Relaxed point defects in TaNb4C4 (I4/m)

Each is one defect in a periodic cell, named by the atoms that it adds and removes. Nearby atoms may have rearranged, and its site needn't be the most stable one. Unless it was free, the lattice is the bulk crystal's, which may come from another functional.

One interstitial H atom (C16HNb16Ta4), relaxed in r2SCAN with the lattice free:
37
Lattice="0 14.0007 0 0 -21.0011 4.5104 7.0004 21.0011 0" pbc="T T T"
C 1.395 -4.224 2.199
Nb 0.737 -2.196 2.205
C 2.807 -1.448 2.199
Nb 2.143 0.707 2.184
C 1.395 2.776 2.19
Ta 3.489 3.458 2.231
Nb 0.737 4.804 2.184
C 2.807 5.553 2.19
Nb 4.835 6.21 2.184
Nb 2.143 7.707 2.205
C 4.171 8.365 2.199
Nb 6.241 9.113 2.205
Ta 3.489 10.459 2.158
C 5.583 11.141 2.199
Nb 4.835 13.211 2.205
C 4.171 15.365 2.19
Nb 6.241 16.114 2.184
C 5.583 18.141 2.19
C 0.675 -16.132 4.449
C 2.075 -13.365 4.449
Nb 1.348 -11.291 4.449
C 0.667 -9.128 4.449
Nb 2.74 -8.402 4.449
C 2.078 -6.356 4.449
Nb 4.242 -5.708 4.449
Nb 1.323 -4.295 4.449
Nb 5.656 -2.789 4.449
Nb 2.736 -1.375 4.449
C 4.9 -0.728 4.449
Nb 4.238 1.318 4.449
C 6.311 2.044 4.449
H 3.489 3.458 4.449
Nb 5.63 4.207 4.449
C 4.904 6.281 4.449
Ta 6.989 6.959 4.449
C 6.303 9.048 4.449
Ta 6.989 13.959 4.449

One interstitial N atom (C32NNb32Ta8), relaxed in r2SCAN with the lattice free:
73
Lattice="-7.0186 7.0186 0 7.0186 7.0186 0 0 -7.0186 -9.0044" pbc="T T T"
C -0.678 -4.93 -8.998
Nb 1.352 -4.275 -8.999
Nb -1.342 -2.771 -8.987
Nb -4.268 -1.349 -8.999
Nb 2.774 -1.349 -8.987
C 4.933 -0.685 -8.998
C -4.923 0.682 -8.998
Nb -2.764 1.346 -8.987
Nb 4.278 1.346 -8.999
Nb 1.352 2.767 -8.987
Nb -1.343 4.271 -8.999
C 0.688 4.926 -8.998
Ta 0.005 7.017 -8.957
C -1.412 -2.822 -6.757
Nb 0.764 -2.181 -6.766
C 2.825 -1.418 -6.757
Nb -2.175 -0.761 -6.766
Nb 2.184 0.757 -6.766
C -2.815 1.415 -6.757
Nb -0.754 2.178 -6.766
C 1.421 2.818 -6.757
Ta -3.504 3.507 -6.751
Ta 3.514 3.507 -6.751
Nb -4.834 0.757 -6.735
C 4.203 1.415 -6.744
Nb 6.265 2.178 -6.735
C -5.597 2.818 -6.744
C -1.412 4.197 -6.744
Nb 0.764 4.837 -6.735
C 2.825 5.6 -6.744
Nb -2.175 6.258 -6.735
C 0.688 -2.093 -4.504
C -2.086 -0.685 -4.504
Ta 0.005 -0.002 -4.545
C 2.096 0.682 -4.504
Nb -2.741 1.346 -4.503
Nb 4.255 1.346 -4.515
C -0.678 2.089 -4.504
Nb 1.352 2.744 -4.503
Nb -5.666 2.767 -4.515
Nb -1.342 4.248 -4.515
Nb 5.676 4.271 -4.503
C 0.69 4.917 -4.497
Nb -4.268 5.669 -4.503
Nb 2.774 5.669 -4.515
C -2.094 6.332 -4.497
C 2.104 7.702 -4.497
C -0.68 9.116 -4.497
Ta 0.005 7.017 -4.297
Nb 2.167 0.746 -2.249
C -2.783 1.429 -2.249
Nb -0.743 2.16 -2.249
C 1.435 2.786 -2.249
Ta -3.504 3.507 -2.249
Ta 3.514 3.507 -2.249
C -1.406 4.184 -2.249
C 5.593 4.229 -2.249
Nb 0.79 4.818 -2.249
Nb -6.266 4.855 -2.249
C -4.226 5.586 -2.249
C 2.837 5.605 -2.249
Nb -2.194 6.232 -2.249
Nb 4.861 6.269 -2.249
N 0.005 7.017 -2.249
Nb 2.204 7.802 -2.249
C -2.828 8.428 -2.249
Nb -0.78 9.216 -2.249
C 1.416 9.849 -2.249
Ta 0.005 7.017 -0.2
C 0.69 4.917 0
C -2.094 6.332 0
C 2.104 7.702 0
C -0.68 9.116 0

One interstitial B atom (BC32Nb32Ta8), relaxed in r2SCAN with the lattice free:
73
Lattice="-7.0198 7.0198 0 7.0198 7.0198 0 0 -7.0198 -9.0164" pbc="T T T"
Nb 1.348 -4.253 -9.005
Nb -4.252 -1.35 -9.005
Ta 0 -0.002 -8.99
Nb 4.251 1.346 -9.005
Nb -1.348 4.25 -9.005
C -1.418 -2.824 -6.763
Nb 0.763 -2.179 -6.755
C 2.822 -1.419 -6.763
Nb -2.178 -0.765 -6.755
Nb -4.843 0.761 -6.78
Nb 2.177 0.761 -6.755
C -2.822 1.416 -6.763
C 4.198 1.416 -6.772
Nb -0.763 2.176 -6.755
Nb 6.257 2.176 -6.78
C -5.603 2.82 -6.772
C 1.417 2.82 -6.763
Ta -3.51 3.508 -6.768
Ta 3.51 3.508 -6.768
C -1.418 4.196 -6.772
Nb 0.763 4.841 -6.78
C 2.822 5.601 -6.772
Nb -2.178 6.255 -6.78
C 0.687 -2.11 -4.518
C -2.108 -0.689 -4.518
C 2.108 0.685 -4.518
Nb -2.769 1.346 -4.53
Nb 4.272 1.347 -4.505
C -0.687 2.107 -4.518
Nb -5.671 2.746 -4.505
Nb 1.348 2.767 -4.53
Nb 5.671 4.25 -4.53
Nb -1.349 4.27 -4.505
C 0.68 4.924 -4.516
Nb -4.252 5.67 -4.53
Nb 2.748 5.669 -4.505
C -2.094 6.337 -4.516
Ta 0 7.018 -4.545
C 2.094 7.699 -4.516
C -0.681 9.112 -4.516
Ta 0 -0.002 -4.416
B 0 -0.002 -2.259
Nb 2.154 0.765 -2.259
C -2.845 1.415 -2.259
Nb -0.767 2.152 -2.259
C 1.416 2.843 -2.259
Ta -3.51 3.508 -2.259
Ta 3.51 3.508 -2.259
C -1.431 4.226 -2.259
C 5.603 4.173 -2.259
Nb -6.253 4.864 -2.259
Nb 0.733 4.852 -2.259
C -4.175 5.601 -2.259
C 2.792 5.587 -2.259
Nb -2.166 6.285 -2.259
Nb 4.866 6.251 -2.259
Nb 2.165 7.751 -2.259
C -2.793 8.449 -2.259
Nb -0.733 9.184 -2.259
C 1.431 9.811 -2.259
Ta 0 -0.002 -0.103
C -0.687 2.107 -0.001
Nb -1.349 4.27 -0.014
C 0.68 4.924 -0.003
Nb 2.748 5.669 -0.014
C -2.094 6.337 -0.003
C 4.911 6.331 -0.001
C -4.912 7.705 -0.001
C 2.094 7.699 -0.003
Nb -2.748 8.367 -0.014
C -0.681 9.112 -0.003
Nb 1.348 9.766 -0.014
C 0.687 11.93 -0.001

One interstitial O atom (C32Nb32OTa8), relaxed in r2SCAN with the lattice free:
73
Lattice="-7.0143 7.0143 0 7.0143 7.0143 0 0 -7.0143 -9.0018" pbc="T T T"
C -0.662 -4.934 -8.993
Nb 1.364 -4.279 -8.983
Nb -4.247 -1.356 -8.983
C 4.942 -0.694 -8.993
Ta 0.02 -0.012 -8.951
C -4.902 0.671 -8.993
Nb 4.287 1.332 -8.983
Nb -1.324 4.255 -8.983
C 0.703 4.91 -8.993
Ta 0.02 7.002 -8.984
C -1.399 -2.836 -6.753
Nb 0.766 -2.165 -6.769
C 2.844 -1.431 -6.753
Nb -2.133 -0.758 -6.769
Nb 2.173 0.734 -6.769
C -2.804 1.407 -6.753
C 4.21 1.407 -6.75
Nb -0.726 2.141 -6.769
C -5.575 2.812 -6.75
C 1.439 2.812 -6.753
Ta -3.487 3.495 -6.752
Ta 3.527 3.495 -6.752
C -1.399 4.178 -6.75
C 2.844 5.584 -6.75
Nb -4.841 0.734 -6.734
Nb 6.288 2.141 -6.734
Nb 0.766 4.849 -6.734
Nb -2.133 6.256 -6.734
Ta 0.02 7.002 -4.552
C 0.703 -2.104 -4.51
C -2.072 -0.694 -4.51
Ta 0.02 -0.012 -4.519
C 2.112 0.671 -4.51
Nb -2.728 1.332 -4.52
Nb 4.267 1.339 -4.501
C -0.662 2.08 -4.51
Nb 1.364 2.736 -4.52
Nb -5.643 2.755 -4.501
Nb -1.331 4.235 -4.501
Nb 5.691 4.255 -4.52
C 0.704 4.902 -4.477
Nb -4.247 5.659 -4.52
Nb 2.787 5.651 -4.501
C -2.08 6.318 -4.477
C 2.12 7.687 -4.477
C -0.664 9.102 -4.477
Nb 2.166 0.746 -2.251
C -2.775 1.411 -2.251
Nb -0.737 2.134 -2.251
C 1.443 2.783 -2.251
Ta -3.487 3.495 -2.251
Ta 3.527 3.495 -2.251
C -1.386 4.181 -2.251
C 5.612 4.208 -2.251
Nb 0.81 4.77 -2.251
Nb -6.237 4.856 -2.251
C -4.2 5.58 -2.251
C 2.841 5.596 -2.251
Nb -2.212 6.212 -2.251
Nb 4.888 6.245 -2.251
O 0.02 7.002 -2.251
Nb 2.252 7.793 -2.251
C -2.801 8.409 -2.251
Nb -0.77 9.234 -2.251
C 1.426 9.824 -2.251
Nb -1.331 4.235 0
C 0.704 4.902 -0.024
Nb 2.787 5.651 0
C -2.08 6.318 -0.024
C 2.12 7.687 -0.024
Nb -2.747 8.353 0
C -0.664 9.102 -0.024
Nb 1.371 9.77 0

One interstitial Ni atom (C32Nb32NiTa8), relaxed in r2SCAN with the lattice free:
73
Lattice="-7.0312 7.0312 0 7.0312 7.0312 0 0 -7.0312 -9.0461" pbc="T T T"
C -0.692 -4.919 -9.041
Nb -1.351 -2.742 -9.043
Nb 2.74 -1.353 -9.043
C 4.917 -0.694 -9.041
C -4.918 0.69 -9.041
Nb -2.74 1.349 -9.043
Nb 1.351 2.738 -9.043
C 0.692 4.916 -9.041
Ta 0 7.029 -8.955
C -1.421 -2.831 -6.792
Nb 0.767 -2.185 -6.795
C 2.829 -1.423 -6.792
Nb -2.184 -0.769 -6.795
Nb -4.848 0.766 -6.785
Nb 2.183 0.766 -6.795
C -2.829 1.419 -6.792
C 4.202 1.419 -6.788
Nb -0.768 2.182 -6.795
Nb 6.263 2.182 -6.785
C -5.61 2.827 -6.788
C 1.421 2.827 -6.792
Ta -3.516 3.514 -6.79
Ta 3.515 3.514 -6.79
C -1.421 4.201 -6.788
Nb 0.767 4.846 -6.785
C 2.829 5.608 -6.788
Nb -2.184 6.262 -6.785
Ta 0 -0.002 -4.625
C 0.692 -2.116 -4.539
C -2.114 -0.694 -4.539
C 2.114 0.69 -4.539
Nb -2.759 1.34 -4.529
Nb 4.291 1.349 -4.536
C -0.692 2.112 -4.539
Nb -5.68 2.738 -4.537
Nb 1.342 2.757 -4.529
Nb -1.351 4.289 -4.537
Nb 5.689 4.27 -4.529
C 0.674 4.931 -4.532
Nb -4.272 5.687 -4.529
Nb 2.74 5.678 -4.537
C -2.099 6.355 -4.532
Ta 0 7.029 -4.528
C 2.099 7.704 -4.532
C -0.675 9.128 -4.532
Ni 0 -0.002 -2.267
Nb 2.234 0.796 -2.267
C -2.849 1.415 -2.267
Nb -0.798 2.232 -2.267
C 1.417 2.847 -2.267
Ta -3.516 3.514 -2.267
Ta 3.515 3.514 -2.267
C -1.439 4.236 -2.267
C 5.614 4.181 -2.267
Nb -6.233 4.795 -2.267
Nb 0.742 4.874 -2.267
C -4.183 5.613 -2.267
C 2.793 5.591 -2.267
Nb 4.797 6.231 -2.267
Nb -2.156 6.287 -2.267
Nb 2.155 7.772 -2.267
C -2.794 8.468 -2.267
Nb -0.743 9.185 -2.267
C 1.438 9.823 -2.267
Nb 1.342 2.757 -0.004
C 0.674 4.931 -0.002
Nb -4.272 5.687 -0.004
C -2.099 6.355 -0.002
Ta 0 7.029 -0.005
C 2.099 7.704 -0.002
Nb 4.272 8.371 -0.004
C -0.675 9.128 -0.002
Nb -1.342 11.301 -0.004

One interstitial Cu atom (C32CuNb32Ta8), relaxed in r2SCAN with the lattice free:
73
Lattice="-7.0347 7.0347 0 7.0347 7.0347 0 0 -7.0347 -9.0413" pbc="T T T"
C -1.409 -2.837 -6.786
Nb 0.769 -2.174 -6.778
C 2.84 -1.427 -6.784
Nb -2.175 -0.764 -6.79
Nb 2.169 0.745 -6.79
Nb -4.872 0.762 -6.778
C -2.845 1.408 -6.784
C 4.205 1.397 -6.786
Nb -0.775 2.156 -6.778
Nb 6.277 2.163 -6.79
C -5.62 2.833 -6.784
C 1.404 2.818 -6.786
Ta -3.52 3.508 -6.794
C -1.42 4.183 -6.784
Nb 0.752 4.853 -6.79
C 2.824 5.619 -6.786
Nb -2.168 6.253 -6.779
Ta 3.515 3.508 -6.652
C 0.684 -2.104 -4.533
C -2.098 -0.697 -4.529
Ta -0.003 -0.009 -4.531
C 2.092 0.678 -4.529
Nb -2.756 1.327 -4.532
Nb 4.279 1.327 -4.529
C -0.69 2.085 -4.533
Nb -5.701 2.744 -4.532
Nb 1.334 2.744 -4.529
Nb -1.339 4.272 -4.532
Nb 5.696 4.272 -4.529
C 0.684 4.93 -4.529
Nb -4.284 5.689 -4.532
Nb 2.75 5.689 -4.529
C -2.098 6.338 -4.533
Ta -0.003 7.025 -4.531
C 2.092 7.712 -4.533
C -0.69 9.12 -4.529
Ta -3.52 3.508 -2.41
Nb 2.162 0.762 -2.283
C -2.83 1.397 -2.275
Nb -0.757 2.163 -2.271
C 1.414 2.833 -2.278
Ta 3.515 3.508 -2.268
C -1.409 4.198 -2.275
C 5.615 4.183 -2.278
Nb -6.283 4.853 -2.271
Nb 0.769 4.86 -2.283
C -4.21 5.619 -2.275
C 2.84 5.608 -2.278
Nb -2.175 6.271 -2.271
Nb 4.867 6.253 -2.283
Nb 2.169 7.78 -2.271
C -2.845 8.442 -2.278
Nb -0.775 9.19 -2.283
C 1.404 9.852 -2.275
C -0.675 2.092 -0.01
Nb 1.362 2.763 -0.01
Nb -1.249 4.318 -0.01
C 0.733 4.95 -0.01
Nb 2.769 5.66 -0.01
Nb -4.33 5.779 -0.01
C 4.957 6.289 -0.01
C -2.104 6.353 -0.01
Ta -0.003 7.025 -0.01
Ta 7.032 7.025 -0.01
C 2.099 7.697 -0.01
C -4.962 7.761 -0.01
Nb 4.324 8.272 -0.01
Nb -2.775 8.39 -0.01
C -0.739 9.101 -0.01
Nb 1.244 9.733 -0.01
Cu 3.515 10.543 -0.01
Nb -1.368 11.288 -0.01
C 0.669 11.958 -0.01

One interstitial S atom (C32Nb32STa8), relaxed in r2SCAN with the lattice free:
73
Lattice="-7.0604 7.0311 0 7.0633 7.034 0 -0.0015 -7.0325 -9.0377" pbc="T T T"
Ta -3.482 3.565 -6.956
C -1.387 -2.796 -6.771
C 2.863 -1.373 -6.771
Nb -2.144 -0.725 -6.78
Nb -4.832 0.797 -6.763
Nb 2.227 0.801 -6.788
C -2.795 1.455 -6.786
C 4.261 1.451 -6.773
Nb -0.701 2.197 -6.767
Nb 6.333 2.207 -6.788
C -5.6 2.873 -6.78
C 1.463 2.873 -6.766
Ta 3.573 3.546 -6.781
C -1.365 4.248 -6.786
Nb 0.815 4.905 -6.791
C 2.89 5.654 -6.782
Nb 0.781 -2.136 -6.75
Nb -2.159 6.31 -6.613
C -2.065 -0.658 -4.575
C 0.737 -2.059 -4.525
Ta 0.043 0.042 -4.539
C 2.143 0.734 -4.519
Nb -2.72 1.38 -4.549
Nb 4.341 1.382 -4.502
C -0.656 2.134 -4.525
Nb -5.697 2.78 -4.538
Nb 1.365 2.782 -4.513
Nb -1.275 4.312 -4.532
Nb 5.787 4.313 -4.519
C 0.739 4.973 -4.527
Nb -4.269 5.751 -4.515
Nb 2.793 5.752 -4.537
C -2.063 6.375 -4.476
Ta 0.045 7.074 -4.512
C 2.145 7.767 -4.532
C -0.654 9.167 -4.527
Nb 4.902 6.311 -2.439
Nb 2.229 0.799 -2.288
C -2.801 1.45 -2.279
Nb -0.729 2.205 -2.264
C 1.462 2.874 -2.272
Ta -3.488 3.545 -2.27
C -1.386 4.236 -2.28
C 5.696 4.25 -2.266
Nb -6.247 4.904 -2.26
Nb 0.783 4.896 -2.302
C -4.172 5.652 -2.269
C 2.865 5.66 -2.28
Nb -2.143 6.308 -2.272
Nb 2.228 7.834 -2.264
C -2.794 8.487 -2.266
Nb -0.7 9.23 -2.284
C 1.464 9.906 -2.286
Ta 3.579 3.567 -2.095
C -0.672 2.125 -0.007
Nb 1.405 2.815 -0.007
C 3.592 3.589 -0.007
Nb -1.301 4.307 -0.007
C 0.693 4.972 -0.007
Nb -4.216 5.71 -0.007
Nb 2.639 5.682 -0.007
C -2.047 6.363 -0.007
S 4.992 6.491 -0.007
Ta -6.846 7.125 -0.007
Ta 0.014 7.106 -0.007
C -4.852 7.767 -0.007
C 2.129 7.784 -0.007
Nb -2.748 8.414 -0.007
Nb 4.187 8.784 -0.007
C -0.629 9.127 -0.007
Nb 1.43 9.873 -0.007
Nb -1.228 11.167 -0.007
C 0.769 12.04 -0.007

One interstitial F atom (C32FNb32Ta8), relaxed in r2SCAN with the lattice free:
73
Lattice="-7.0224 7.0465 -0.0048 7.0159 7.04 -0.0012 7.0168 0.0005 -9.0079" pbc="T T T"
C 6.32 2.061 -8.995
Nb 8.357 2.712 -8.962
Nb 5.673 4.229 -9.001
C 7.717 4.888 -8.958
Nb 2.747 5.672 -8.978
Nb 9.796 5.697 -8.984
C 4.939 6.313 -8.98
C 11.947 6.324 -8.985
Ta 7.05 7.006 -8.998
C 2.101 7.694 -8.973
C 9.158 7.714 -9.003
C 6.344 9.11 -8.962
Nb 8.394 9.763 -8.998
C 7.712 11.95 -8.976
Ta 7.006 14.056 -9.009
Nb 4.274 8.328 -8.945
Nb 5.709 11.281 -8.946
Nb 11.296 8.367 -8.805
Nb 2.143 7.742 -6.752
C 4.211 1.374 -6.708
Nb 6.289 2.156 -6.704
Ta 3.514 3.49 -6.742
C 5.618 4.171 -6.724
Nb 0.78 4.829 -6.706
Nb 7.779 4.825 -6.748
C 2.836 5.58 -6.723
C 9.85 5.593 -6.732
Nb 4.861 6.223 -6.735
Nb 9.17 7.758 -6.707
C 4.208 8.416 -6.742
Nb 6.308 9.201 -6.747
C 1.416 9.844 -6.724
C 8.446 9.84 -6.731
C 5.626 11.22 -6.726
Nb 4.858 13.298 -6.733
Ta 3.51 10.544 -6.582
Nb 4.291 8.368 -4.672
Nb 4.26 1.301 -4.491
Nb 1.364 2.736 -4.471
Nb 5.697 4.219 -4.487
C 0.727 4.905 -4.485
C 7.697 4.903 -4.476
Nb 2.798 5.686 -4.451
C -2.079 6.33 -4.48
C 4.941 6.302 -4.453
Ta 0.028 7.006 -4.455
C 2.136 7.691 -4.459
C 9.111 7.715 -4.477
C -0.703 9.097 -4.488
C 6.343 9.102 -4.461
Nb 1.393 9.751 -4.459
C 3.522 10.523 -4.472
Nb 5.657 11.266 -4.455
Nb 2.738 12.689 -4.491
Ta 7.009 7.013 -4.439
Ta 3.481 10.668 -2.364
Nb 2.198 0.675 -2.222
C 1.425 2.783 -2.212
Ta 3.482 3.45 -2.182
C -1.41 4.141 -2.216
C 5.599 4.158 -2.213
Nb 0.736 4.867 -2.228
C 2.85 5.578 -2.215
Nb 4.935 6.087 -2.216
Nb -2.123 6.28 -2.21
Nb 1.773 7.593 -2.216
C -2.815 8.427 -2.215
F 4.006 8.352 -2.211
Nb -0.757 9.195 -2.226
Nb 6.46 9.188 -2.215
C 1.44 9.824 -2.215
Nb 0.731 11.878 -2.209
C 2.845 12.629 -2.236
